Relaxed point defects in YZr3N4 (Pm-3m)

Each is one defect in a periodic cell, named by the atoms that it adds and removes. Nearby atoms may have rearranged, and its site needn't be the most stable one. Unless it was free, the lattice is the bulk crystal's, which may come from another functional.

One interstitial H atom (HN32Y8Zr24), relaxed in PBEsol with the lattice free:
65
Lattice="9.2499 0.0044 0.0044 0.0045 9.2499 0.0045 0.0045 0.0045 9.2499" pbc="T T T"
N 4.6 2.311 0.011
N 2.3 4.611 0.011
Zr 6.928 6.939 0.032
N 2.197 2.208 2.205
N 4.6 0.014 2.308
Zr 4.58 2.316 2.313
N 6.907 2.32 2.317
Zr 9.24 2.309 2.306
N 0.003 4.611 2.308
Zr 2.305 4.591 2.313
N 4.692 4.703 2.275
Zr 6.929 4.67 2.306
N 2.309 6.918 2.317
Zr 4.659 6.94 2.306
N 6.927 6.938 2.31
Zr 9.204 6.939 2.315
Zr 6.928 9.215 2.315
Zr 2.298 9.251 2.306
N 9.242 9.253 2.31
H 3.397 3.408 3.405
N 2.3 0.014 4.608
N 0.003 2.311 4.608
Zr 2.305 2.316 4.588
Y 4.607 4.618 4.615
N 6.92 4.63 4.627
Y 9.238 4.629 4.626
N 4.619 6.931 4.627
Zr 6.934 6.945 4.594
N 9.239 6.942 4.632
Y 4.618 9.249 4.626
N 6.931 9.25 4.632
Y 9.243 9.254 4.627
N 4.692 2.278 4.7
Zr 6.929 2.309 4.667
N 2.267 4.703 4.7
Zr 2.298 6.94 4.667
Zr 6.928 0.035 6.936
N 2.309 2.32 6.915
Zr 4.659 2.309 6.937
N 6.927 2.313 6.935
Zr 9.204 2.317 6.936
N 4.619 4.63 6.928
Zr 6.934 4.597 6.942
N 9.239 4.635 6.939
Zr 2.298 4.67 6.937
Zr 0.024 6.939 6.936
N 2.302 6.938 6.935
Zr 4.586 6.945 6.942
N 6.933 6.944 6.941
Zr 2.307 9.215 6.936
N 4.624 9.25 6.939
N 9.238 9.249 6.941
Zr 2.298 2.309 9.248
Zr 6.928 2.317 9.212
Y 4.618 4.629 9.246
N 6.931 4.635 9.247
Zr 2.307 6.939 9.212
N 4.624 6.942 9.247
N 9.238 6.944 9.247
N 6.933 9.249 9.247
Y 9.24 9.251 9.248
N 9.242 2.313 9.25
Y 9.243 4.63 9.251
N 2.302 9.253 9.25
Y 4.619 9.254 9.251
